Relaxed structures from a DFT study of an O vacancy near the interface of amorphous HfO2 on amorphous InGaZn4O7

They can include metastable forms and reference structures, such as a clean host or a free molecule. Learned potentials proposed many of the starting structures, and made any amorphous part.

A reaction's end (Ga11H2Hf40In11O156Zn44), relaxed in r2SCAN:
264
Lattice="11 0 0 0 11 0 0 0 26.5684" pbc="T T T"
O 4.429 8.586 0.033
O 10.978 7.105 0.53
O 3.023 6.406 0.562
In 1.489 2.551 0.861
O 6.779 8.961 0.932
O 9.744 9.486 0.861
Zn 7.373 7.114 1.133
O 1.946 9.996 1.095
Zn 0.143 10.814 1.082
O 6.194 5.57 1.254
Zn 5.926 1.793 1.441
Zn 2.93 8.366 1.386
O 1.307 4.514 1.454
O 5.199 10.975 1.498
In 8.011 10.49 1.627
O 10.859 1.586 2.001
Zn 4.442 5.974 1.964
Zn 3.34 0.054 2.1
Zn 10.182 7.894 2.197
O 7.798 1.446 2.287
O 2.627 1.832 2.457
O 5.324 3.297 2.451
O 8.882 4.132 2.643
Zn 5.55 9.125 2.571
Zn 6.899 4.357 2.677
Ga 9.291 2.372 2.78
O 8.432 7.258 2.772
O 4.212 7.793 2.801
Zn 1.456 5.187 3.224
O 3.45 5.416 3.578
O 0.103 6.529 3.621
O 7.051 9.957 3.589
Zn 0.978 1.84 3.726
In 3.738 3.215 3.739
O 10.269 9.192 3.89
O 3.988 10.553 3.948
In 9.027 5.71 4.122
Zn 5.782 0.25 4.384
O 1.704 3.536 4.401
O 9.956 1.883 4.502
O 2.185 8.367 4.509
Zn 8.228 8.737 4.535
O 7.061 4.886 4.581
Ga 3.584 7.022 4.611
Zn 10.15 10.948 4.74
Ga 0.403 7.965 4.763
O 5.048 2.071 4.998
O 1.278 0.302 5.081
Ga 2.747 10.028 5.151
Zn 6.396 3.368 5.5
O 5.07 7.415 5.624
O 8.274 7.19 5.672
Zn 1.062 4.69 5.903
O 10.061 4.969 5.853
Zn 9.576 3.071 6.114
Zn 6.514 6.152 6.076
O 8.884 10.353 6.097
O 2.415 6.108 6.204
O 5.998 10.854 6.377
Ga 1.192 1.353 6.644
O 0.108 7.935 6.573
O 7.783 2.409 6.729
Zn 5.367 8.983 6.713
Zn 4.682 1.339 6.762
Ga 7.691 0.492 6.934
O 0.474 3.006 6.918
O 5.373 4.523 6.877
O 3.276 9.473 6.872
In 9.479 6.565 7.333
O 2.862 1.119 7.4
Zn 10.212 9.559 7.378
Zn 3.704 5.279 7.465
Zn 1.994 7.674 7.537
O 0.09 0.308 7.704
O 7.671 5.505 7.977
O 6.351 8.334 8.319
In 6.623 3.635 8.411
O 5.225 2.028 8.518
Ga 2.659 10.456 8.464
Zn 0.633 3.903 8.71
O 7.694 0.271 8.761
O 10.704 5.603 8.784
O 3.463 6.897 8.819
O 9.415 8.398 8.774
O 2.601 4.147 8.867
O 1.458 9.087 8.865
Zn 3.31 2.359 9.203
Ga 0.226 0.935 9.443
Zn 4.628 8.349 9.372
Zn 5.752 0.514 9.584
In 6.739 6.441 9.581
O 4.193 10.242 9.603
O 2.032 0.772 9.837
O 10.657 2.612 9.805
In 7.704 9.338 9.792
O 5.321 4.915 10.055
In 10.936 8.938 10.324
In 3.264 5.517 10.426
O 10.115 10.892 10.428
Zn 8.218 1.368 10.467
O 7.354 3.137 10.462
Ga 10.251 5.921 10.51
O 6.034 7.996 10.821
O 8.396 6.145 10.944
O 4.017 2.128 11.075
O 6.873 10.986 11.124
O 0.475 7.127 11.197
Zn 5.535 3.368 11.336
O 8.89 8.888 11.543
In 3.334 10.982 11.513
Zn 10.687 2.634 11.742
Zn 8.36 4.291 11.701
O 10.36 4.562 11.789
O 1.605 9.798 12.009
O 2.219 4.627 12.077
O 3.699 6.864 12.171
Zn 2.051 7.941 12.23
Zn 9.376 10.647 12.25
O 9.042 1.613 12.375
Zn 2.641 2.701 12.352
Ga 5.181 7.937 12.472
Zn 8.274 7.401 12.59
O 4.688 9.699 12.666
O 0.948 1.826 12.947
Zn 6.364 10.78 12.971
Zn 0.554 5.45 13.094
O 5.107 4.021 13.182
O 3.657 0.912 13.463
O 6.48 7.115 13.516
Zn 3.448 5.161 13.565
O 8.131 4.157 13.659
Zn 1.054 10.815 13.695
O 6.537 1.631 13.814
O 1.38 7.121 13.871
O 10.164 9.965 13.902
Ga 8.263 2.31 13.957
Zn 6.418 5.151 13.985
O 9.45 6.731 14.022
O 2.844 3.201 14.408
Zn 10.746 8.122 14.374
O 7.051 9.646 14.444
Hf 4.743 2.276 14.562
Zn 4.005 10.234 14.588
O 10.866 4.336 14.703
Hf 0.967 2.637 14.903
O 4.443 8.262 15.002
O 2.135 9.648 15.002
O 9.423 1.669 15.275
Hf 9.192 5.265 15.399
O 3.125 5.722 15.427
Hf 8.749 10.339 15.376
O 0.99 0.803 15.567
Hf 2.529 7.654 15.553
Hf 6.397 7.927 15.643
O 7.149 5.959 15.675
O 4.737 0.732 15.954
O 5.085 3.761 16.013
O 8.355 8.426 16.237
O 8.067 3.764 16.316
O 0.601 7.856 16.284
O 7.534 0.61 16.44
O 10.241 9.947 16.602
O 1.682 3.261 16.74
Hf 1.276 10.285 16.895
Hf 3.307 4.456 17.004
O 5.329 6.609 17.179
O 9.615 6.026 17.268
O 5.666 9.243 17.307
Hf 8.732 2.105 17.39
Hf 6.505 4.786 17.376
O 2.843 8.778 17.416
Hf 5.892 0.178 17.454
Hf 10.028 8.034 17.523
O 2.033 0.69 18.045
O 10.283 0.987 18.195
O 10.185 3.466 18.222
O 2.904 6.083 18.18
O 4.84 4.068 18.427
Hf 4.242 7.75 18.372
Hf 0.944 2.264 18.452
O 7.554 3.351 18.67
O 0.238 9.483 18.723
O 7.723 0.739 18.881
O 7.404 6.044 18.895
O 8.685 8.885 18.887
O 4.959 1.141 19.027
O 2.335 3.725 19.084
Hf 9.134 4.913 19.28
O 0.51 7.029 19.361
Hf 9.514 10.685 19.599
H 5.507 6.045 19.796
O 5.549 8.411 19.855
Hf 4.138 3.101 20.043
Hf 1.818 5.6 19.99
H 4.803 5.861 19.982
Hf 7.663 7.87 20.254
Hf 1.131 8.716 20.345
O 3.008 7.489 20.376
O 0.904 1.923 20.485
Hf 7.378 2.089 20.548
O 2.575 10.192 20.475
O 10.957 4.691 20.589
Hf 4.481 10.883 20.6
O 9.063 6.536 20.758
O 9.226 1.288 20.866
O 8.665 3.771 20.896
O 5.839 3.411 21.021
O 3.424 4.712 21.114
O 0.024 10.363 21.076
O 6.337 0.414 21.274
O 3.561 1.479 21.319
O 8.487 9.612 21.292
Hf 10.405 2.805 21.566
Hf 4.723 7.58 21.713
Hf 1.716 0.575 21.909
O 10.983 8.02 22.065
O 6.77 8.057 22.14
O 1.443 5.982 22.201
O 4.723 9.602 22.151
O 5.64 5.921 22.401
Hf 10.171 5.948 22.379
O 7.479 2.4 22.724
Hf 6.701 10.101 22.8
O 10.936 1.145 22.918
O 1.641 3.177 22.861
Hf 6.513 4.166 22.934
Hf 9.967 9.937 22.878
O 1.736 9.7 23.027
Hf 2.885 4.608 23.071
O 10.304 4.027 23.179
O 8.236 5.606 23.24
O 3.567 7.387 23.319
Hf 1.514 7.687 23.497
O 4.611 3.526 23.599
O 8.376 10.979 23.585
O 8.867 8.366 23.801
O 2.373 0.964 23.859
Hf 7.193 7.137 24.121
O 5.79 0.555 24.191
O 10.91 6.705 24.435
Hf 0.586 2.385 24.535
O 6.151 8.9 24.511
Hf 7.71 1.577 24.697
O 2.424 5.705 24.731
O 10.87 9.673 24.749
Hf 4.125 1.887 24.832
O 7.322 3.733 24.919
Zn 9.247 4.145 24.903
O 9.57 2.101 25.029
O 5.641 6.072 25.092
Hf 1.934 10.386 25.176
O 2.133 8.332 25.322
Hf 3.949 7.117 25.412
O 2.491 2.921 25.58
O 0.074 4.07 25.721
Hf 9.887 8.131 25.668
O 3.764 0.062 25.771
O 8.224 7.01 25.899
O 0.84 0.907 26.056
Hf 5.629 10.171 26.089
O 5.355 2.549 26.238
O 7.359 0.345 26.302
Zn 6.021 4.423 26.251
Hf 1.14 5.659 26.384

A reaction's end (Ga11H2Hf40In11O156Zn44), relaxed in r2SCAN:
264
Lattice="11 0 0 0 11 0 0 0 26.5684" pbc="T T T"
O 4.346 8.597 0.118
O 10.892 7.122 0.561
O 2.885 6.474 0.68
In 1.512 2.503 0.819
O 6.742 8.957 0.898
O 9.68 9.505 0.893
Zn 7.315 7.102 1.129
Zn 0.123 10.791 1.058
O 6.148 5.547 1.339
Zn 5.883 1.783 1.408
O 1.258 4.454 1.453
Zn 2.829 8.367 1.465
O 1.829 9.965 1.489
O 5.159 10.962 1.526
In 7.947 10.515 1.579
O 10.87 1.584 2.009
Zn 4.401 6.03 1.972
Zn 3.313 0.047 2.144
Zn 10.146 7.947 2.192
O 7.8 1.446 2.308
O 2.639 1.861 2.457
Zn 5.522 9.138 2.519
O 5.417 3.217 2.592
O 8.903 4.129 2.67
Zn 6.927 4.358 2.702
Ga 9.305 2.363 2.759
O 8.408 7.258 2.788
O 4.214 7.805 2.874
Zn 1.466 5.167 3.197
O 3.445 5.416 3.605
O 0.122 6.511 3.644
O 7.038 9.952 3.575
Zn 0.989 1.843 3.7
In 3.745 3.212 3.737
O 10.261 9.176 3.912
O 3.992 10.589 4.002
In 9.05 5.713 4.118
Zn 5.792 0.25 4.375
O 1.725 3.525 4.426
O 9.969 1.883 4.503
Zn 8.209 8.701 4.464
O 7.102 4.883 4.625
Ga 3.612 7.036 4.62
O 2.195 8.361 4.575
Zn 10.153 10.947 4.717
Ga 0.41 7.958 4.764
O 5.036 2.068 5.039
O 1.282 0.305 5.085
Ga 2.75 10.036 5.168
Zn 6.382 3.363 5.479
O 8.29 7.203 5.671
O 5.066 7.387 5.695
Zn 1.067 4.699 5.903
O 10.068 4.968 5.854
Zn 9.584 3.074 6.096
Zn 6.543 6.15 6.095
O 8.911 10.394 6.101
O 2.41 6.104 6.247
O 6.03 10.849 6.373
Ga 1.202 1.36 6.636
O 0.111 7.944 6.574
O 7.791 2.425 6.727
Zn 5.386 8.986 6.739
Zn 4.699 1.303 6.773
Ga 7.708 0.507 6.936
O 0.488 3.01 6.916
O 5.377 4.515 6.879
O 3.321 9.499 6.88
In 9.489 6.585 7.324
O 2.873 1.137 7.39
Zn 10.223 9.58 7.371
Zn 3.737 5.315 7.475
Zn 2.017 7.681 7.545
O 0.111 0.324 7.705
O 7.66 5.533 7.968
O 6.376 8.35 8.335
In 6.615 3.663 8.418
O 5.263 2.027 8.5
Ga 2.702 10.475 8.467
O 7.728 0.279 8.749
Zn 0.682 3.899 8.709
O 10.728 5.585 8.715
O 3.523 6.916 8.827
O 9.427 8.407 8.753
O 1.482 9.116 8.825
O 2.645 4.164 8.875
Zn 3.353 2.375 9.207
Ga 0.278 0.947 9.443
Zn 4.673 8.368 9.454
Zn 5.786 0.566 9.638
In 6.778 6.479 9.602
O 4.236 10.265 9.59
O 2.083 0.799 9.827
O 10.715 2.621 9.81
In 7.737 9.361 9.809
O 5.393 4.908 10.024
In 10.978 8.969 10.311
Zn 8.322 1.359 10.437
O 7.411 3.126 10.402
In 3.338 5.529 10.439
O 10.141 10.914 10.4
Ga 10.33 5.932 10.452
O 8.48 6.138 10.864
O 6.11 8.028 10.851
O 4.123 2.114 11.033
O 0.585 7.131 11.048
O 6.951 0.008 11.106
Zn 5.619 3.372 11.367
In 3.382 0.001 11.531
O 8.997 8.896 11.501
Zn 8.458 4.284 11.624
O 10.461 4.57 11.713
Zn 10.799 2.642 11.773
O 1.633 9.813 11.91
O 3.771 6.937 12.037
O 2.341 4.608 12.065
Zn 2.115 7.971 12.137
O 9.121 1.611 12.314
Zn 9.473 10.642 12.282
Zn 2.777 2.673 12.386
Zn 8.367 7.406 12.532
Ga 5.219 7.973 12.586
O 4.788 9.778 12.585
O 1.052 1.826 12.957
Zn 6.459 10.801 12.969
Zn 0.613 5.452 13.06
O 5.182 4.033 13.168
O 6.63 7.056 13.395
O 3.746 0.963 13.456
O 8.207 4.118 13.544
Zn 3.508 5.105 13.626
O 1.469 7.109 13.736
Zn 1.109 10.873 13.691
O 6.577 1.633 13.809
Ga 8.308 2.286 13.883
O 9.603 6.684 13.87
O 10.278 9.972 13.906
Zn 6.515 5.13 13.955
Zn 10.832 8.115 14.32
O 7.277 9.613 14.306
O 2.969 3.218 14.378
O 10.953 4.265 14.607
Zn 4.145 10.285 14.585
Hf 4.831 2.27 14.685
O 4.612 8.192 14.651
O 2.263 9.725 14.852
Hf 1.158 2.689 14.975
O 9.367 1.544 15.202
Hf 9.296 5.261 15.301
O 3.153 5.748 15.447
Hf 2.685 7.707 15.377
Hf 8.857 10.312 15.449
Hf 6.6 7.897 15.523
O 1.049 0.853 15.602
O 7.283 5.922 15.6
O 4.798 0.716 16.018
O 5.1 3.781 16.055
O 0.747 7.888 16.113
O 8.184 3.766 16.197
O 8.541 8.365 16.186
O 7.612 0.442 16.605
O 10.394 9.966 16.681
O 1.842 3.323 16.799
O 5.888 9.165 16.946
Hf 1.447 10.247 16.855
O 5.41 6.577 17.05
O 9.832 6.001 17.07
O 3.062 8.746 17.108
Hf 8.751 2.115 17.217
Hf 3.368 4.671 17.171
Hf 6.602 4.731 17.36
Hf 10.28 7.964 17.496
Hf 5.865 0.075 17.662
O 10.249 3.494 18.048
O 1.989 0.696 18.094
Hf 4.56 7.931 18.22
O 10.155 1.018 18.297
O 7.249 2.864 18.332
O 2.919 6.255 18.371
Hf 0.925 2.292 18.49
O 4.882 4.298 18.515
O 0.711 9.187 18.574
O 7.699 5.807 18.717
O 9.044 8.712 19.012
O 4.71 9.898 18.98
O 7.443 0.281 19.081
O 5.086 1.521 19.234
O 2.297 3.808 19.199
Hf 9.57 5.112 19.155
O 0.166 6.679 19.22
H 6.353 8.082 19.165
Hf 9.31 10.706 19.593
H 4.789 6.928 19.905
Hf 4.157 3.257 20.095
Hf 1.775 5.66 20.11
Hf 7.171 2.038 20.348
Hf 7.827 7.791 20.311
O 8.639 3.632 20.4
Hf 1.073 8.864 20.45
O 0.608 1.984 20.489
Hf 4.35 0.011 20.567
O 2.396 10.358 20.654
O 10.933 4.63 20.75
O 8.939 1.165 20.907
O 8.965 6.334 20.93
O 2.554 7.531 20.873
O 10.835 10.386 21.027
O 5.864 3.478 21.113
O 3.323 1.708 21.188
O 3.433 4.895 21.288
O 8.344 9.562 21.33
O 6.136 0.531 21.468
Hf 10.03 2.769 21.552
Hf 4.598 7.404 21.762
Hf 1.57 0.793 21.885
O 4.682 9.443 21.884
O 6.651 7.963 22.001
O 10.867 7.953 22.056
O 1.293 5.836 22.41
Hf 10.138 5.878 22.501
O 7.721 2.538 22.707
O 5.676 5.931 22.7
Hf 6.616 10.007 22.672
O 1.553 3.048 22.874
Hf 9.915 9.906 22.887
O 10.784 1.093 22.998
Hf 6.442 4.086 23.004
O 1.432 9.708 23.007
O 10.196 3.917 23.233
Hf 2.758 4.505 23.185
O 3.512 7.324 23.416
Hf 1.476 7.667 23.433
O 8.202 5.492 23.454
O 4.529 3.459 23.63
O 8.25 10.896 23.572
O 2.469 0.866 23.757
O 8.76 8.296 23.791
Hf 7.058 7.085 24.12
O 5.663 0.604 24.267
O 6.025 8.899 24.45
Hf 0.371 2.455 24.54
O 10.887 6.741 24.491
Hf 7.668 1.506 24.638
O 10.699 9.716 24.816
Hf 4.035 1.837 24.862
Zn 9.025 4.17 24.938
O 2.385 5.649 24.862
O 7.093 3.586 25.005
Hf 1.794 10.407 25.007
O 9.441 2.095 25.174
O 5.548 6.125 25.289
O 2.073 8.398 25.268
O 2.296 2.933 25.467
Hf 3.834 7.125 25.493
O 10.876 4.138 25.742
Hf 9.787 8.11 25.658
O 3.606 0.022 25.842
O 8.133 6.98 25.913
O 0.786 0.893 26.042
Hf 5.511 10.164 26.065
O 7.213 0.398 26.328
Zn 5.835 4.402 26.306
O 4.993 2.626 26.419
Hf 1.017 5.646 26.41

A reaction's end (Ga11H2Hf40In11O156Zn44), relaxed in r2SCAN:
264
Lattice="11 0 0 0 11 0 0 0 26.5684" pbc="T T T"
O 4.399 8.6 0.1
O 10.948 7.094 0.527
O 2.977 6.434 0.614
O 9.718 9.475 0.849
In 1.45 2.522 0.866
O 6.766 8.962 0.934
Zn 7.343 7.104 1.136
Zn 0.124 10.796 1.079
O 1.914 9.991 1.173
O 6.179 5.548 1.278
Zn 2.892 8.366 1.446
Zn 5.896 1.795 1.464
O 1.275 4.488 1.466
O 5.175 10.979 1.496
In 8 10.49 1.625
O 10.837 1.566 2.012
Zn 4.434 5.983 1.977
Zn 3.317 0.057 2.114
Zn 10.169 7.899 2.189
O 7.784 1.445 2.284
O 2.611 1.839 2.467
O 5.338 3.288 2.505
O 8.884 4.133 2.649
Zn 5.536 9.132 2.572
Zn 6.904 4.362 2.69
Ga 9.277 2.37 2.781
O 8.419 7.263 2.77
O 4.215 7.791 2.834
Zn 1.451 5.189 3.223
O 3.439 5.418 3.589
O 0.103 6.542 3.615
O 7.043 9.966 3.585
Zn 0.966 1.849 3.726
In 3.723 3.218 3.748
O 10.265 9.202 3.877
O 3.993 10.56 3.953
In 9.031 5.72 4.117
Zn 5.782 0.264 4.383
O 1.696 3.541 4.412
O 9.951 1.893 4.505
O 2.185 8.378 4.511
Zn 8.224 8.744 4.517
O 7.073 4.899 4.591
Ga 3.586 7.028 4.62
Zn 10.153 10.957 4.727
Ga 0.403 7.98 4.753
O 5.04 2.077 5.006
O 1.277 0.31 5.078
Ga 2.748 10.04 5.15
Zn 6.385 3.38 5.487
O 5.067 7.417 5.645
O 8.281 7.209 5.665
O 10.067 4.986 5.849
Zn 1.065 4.708 5.904
Zn 9.578 3.09 6.109
Zn 6.525 6.166 6.077
O 8.888 10.37 6.085
O 2.416 6.127 6.208
O 6.007 10.866 6.375
Ga 1.198 1.372 6.633
O 0.114 7.96 6.565
O 7.785 2.43 6.717
Zn 5.375 8.996 6.71
Zn 4.691 1.346 6.766
Ga 7.699 0.514 6.918
O 0.476 3.022 6.919
O 5.374 4.537 6.87
O 3.288 9.492 6.869
In 9.488 6.588 7.32
O 2.867 1.14 7.39
Zn 10.215 9.585 7.362
Zn 3.716 5.308 7.46
Zn 2.006 7.7 7.529
O 0.097 0.33 7.696
O 7.675 5.534 7.963
O 6.363 8.359 8.321
In 6.634 3.661 8.395
O 5.237 2.053 8.51
Ga 2.678 10.483 8.457
O 7.715 0.299 8.743
Zn 0.647 3.929 8.701
O 10.718 5.629 8.765
O 3.481 6.927 8.816
O 9.424 8.421 8.762
O 2.612 4.176 8.865
O 1.481 9.113 8.858
Zn 3.326 2.39 9.194
Ga 0.249 0.967 9.428
Zn 4.643 8.38 9.378
Zn 5.772 0.55 9.582
In 6.747 6.477 9.569
O 4.213 10.273 9.597
O 2.053 0.807 9.829
O 10.682 2.641 9.808
In 7.722 9.37 9.781
O 5.339 4.946 10.046
In 10.947 8.966 10.296
Zn 8.264 1.405 10.415
O 7.379 3.168 10.437
In 3.285 5.542 10.418
O 10.134 10.918 10.4
Ga 10.274 5.961 10.49
O 6.059 8.037 10.829
O 8.419 6.184 10.917
O 6.912 0.022 11.105
O 4.049 2.157 11.058
O 0.515 7.159 11.162
Zn 5.565 3.398 11.323
In 3.358 0.026 11.503
O 8.918 8.925 11.534
Zn 10.76 2.684 11.745
Zn 8.391 4.331 11.659
O 10.393 4.606 11.772
O 1.626 9.856 12
O 2.268 4.646 12.096
O 3.724 6.912 12.161
Zn 2.081 7.998 12.177
Zn 9.418 10.687 12.224
O 9.094 1.657 12.306
Zn 2.711 2.729 12.387
Ga 5.202 7.991 12.483
Zn 8.261 7.439 12.556
O 4.705 9.761 12.669
Zn 6.408 10.795 12.94
O 0.995 1.906 12.999
Zn 0.609 5.488 13.06
O 5.141 4.05 13.166
O 3.662 1.005 13.452
Zn 3.52 5.228 13.541
O 6.496 7.147 13.514
O 8.162 4.197 13.625
Zn 1.091 10.909 13.686
O 6.569 1.649 13.774
Ga 8.281 2.347 13.848
O 1.4 7.184 13.821
O 10.208 10.039 13.888
Zn 6.44 5.181 13.998
O 9.477 6.793 13.962
Zn 10.768 8.19 14.277
O 7.057 9.677 14.433
O 2.919 3.283 14.511
Hf 4.805 2.29 14.577
Zn 4.09 10.321 14.611
O 10.921 4.381 14.687
Hf 1.061 2.727 14.964
O 4.487 8.315 14.972
O 2.205 9.778 14.977
O 9.359 1.664 15.194
Hf 9.238 5.339 15.334
Hf 8.749 10.39 15.339
O 3.164 5.828 15.392
Hf 2.558 7.763 15.471
O 0.957 0.89 15.615
O 7.179 5.991 15.676
Hf 6.41 7.944 15.663
O 4.814 0.763 15.958
O 5.147 3.803 15.968
O 0.628 8.035 16.189
O 8.378 8.466 16.199
O 8.164 3.857 16.297
O 7.59 0.576 16.516
O 10.206 10.069 16.639
O 1.757 3.305 16.839
Hf 3.367 4.518 16.912
Hf 1.268 10.31 16.866
Hf 8.77 2.167 17.221
O 9.769 6.094 17.156
O 5.324 6.547 17.19
O 5.673 9.232 17.328
Hf 6.552 4.696 17.376
Hf 10.034 8.097 17.434
O 2.853 8.76 17.372
Hf 5.946 0.173 17.544
O 1.942 0.69 18.1
O 10.232 3.551 18.068
O 2.885 6.024 18.227
O 10.141 1.061 18.305
O 7.173 2.777 18.333
O 4.78 4.075 18.418
Hf 4.209 7.679 18.352
Hf 0.881 2.277 18.523
O 0.262 9.421 18.677
O 7.611 5.778 18.754
O 8.751 8.692 18.923
O 7.51 0.254 19.04
O 4.905 1.136 19.085
Hf 9.504 5.132 19.189
O 2.24 3.662 19.319
O 0.368 6.869 19.384
Hf 9.411 10.605 19.567
O 5.598 8.092 19.83
H 5.707 5.863 19.871
Hf 4.117 3.137 20.051
Hf 1.827 5.553 20.081
Hf 7.662 7.822 20.331
Hf 1.08 8.675 20.324
Hf 7.281 1.951 20.357
O 8.665 3.606 20.362
O 2.955 7.488 20.358
O 0.67 1.915 20.546
H 5.52 5.497 20.491
O 2.483 10.188 20.49
O 10.933 4.654 20.71
Hf 4.365 10.944 20.651
O 9.046 1.097 20.874
O 8.974 6.442 20.89
O 5.85 3.322 21.05
O 10.947 10.29 21.063
O 3.532 4.825 21.153
O 3.417 1.526 21.308
O 8.4 9.516 21.297
O 6.189 0.472 21.409
Hf 10.075 2.732 21.565
Hf 4.712 7.456 21.703
Hf 1.576 0.589 21.889
O 4.681 9.487 22.042
O 10.965 7.977 22.059
O 1.455 5.973 22.234
O 6.71 7.996 22.188
Hf 10.193 5.909 22.451
O 7.821 2.52 22.613
O 5.696 5.868 22.599
Hf 6.605 10.06 22.813
O 10.849 1.12 22.939
Hf 6.531 4.052 22.943
Hf 9.909 9.865 22.87
O 1.732 3.243 22.959
O 1.683 9.698 23.028
Hf 2.963 4.654 23.128
O 10.297 3.955 23.173
O 3.555 7.32 23.322
O 8.263 5.505 23.367
Hf 1.51 7.692 23.499
O 4.631 3.458 23.607
O 8.315 10.915 23.559
O 2.306 0.969 23.836
O 8.827 8.29 23.792
Hf 7.12 7.061 24.124
O 5.768 0.562 24.198
O 10.914 6.691 24.441
Hf 0.569 2.422 24.502
O 6.086 8.871 24.53
Hf 7.748 1.509 24.689
O 10.813 9.638 24.735
O 2.427 5.696 24.796
Hf 4.066 1.878 24.858
O 7.215 3.605 24.921
Zn 9.176 4.13 24.88
O 9.554 2.094 25.068
Hf 1.871 10.399 25.132
O 5.591 6.08 25.21
O 2.13 8.357 25.309
Hf 3.914 7.142 25.466
O 2.441 2.904 25.608
O 3.717 0.024 25.739
O 0.021 4.081 25.713
Hf 9.839 8.096 25.666
O 8.183 6.979 25.909
O 0.799 0.895 26.051
Hf 5.593 10.165 26.106
O 7.346 0.34 26.299
O 5.213 2.55 26.315
Zn 5.945 4.385 26.272
Hf 1.107 5.635 26.403
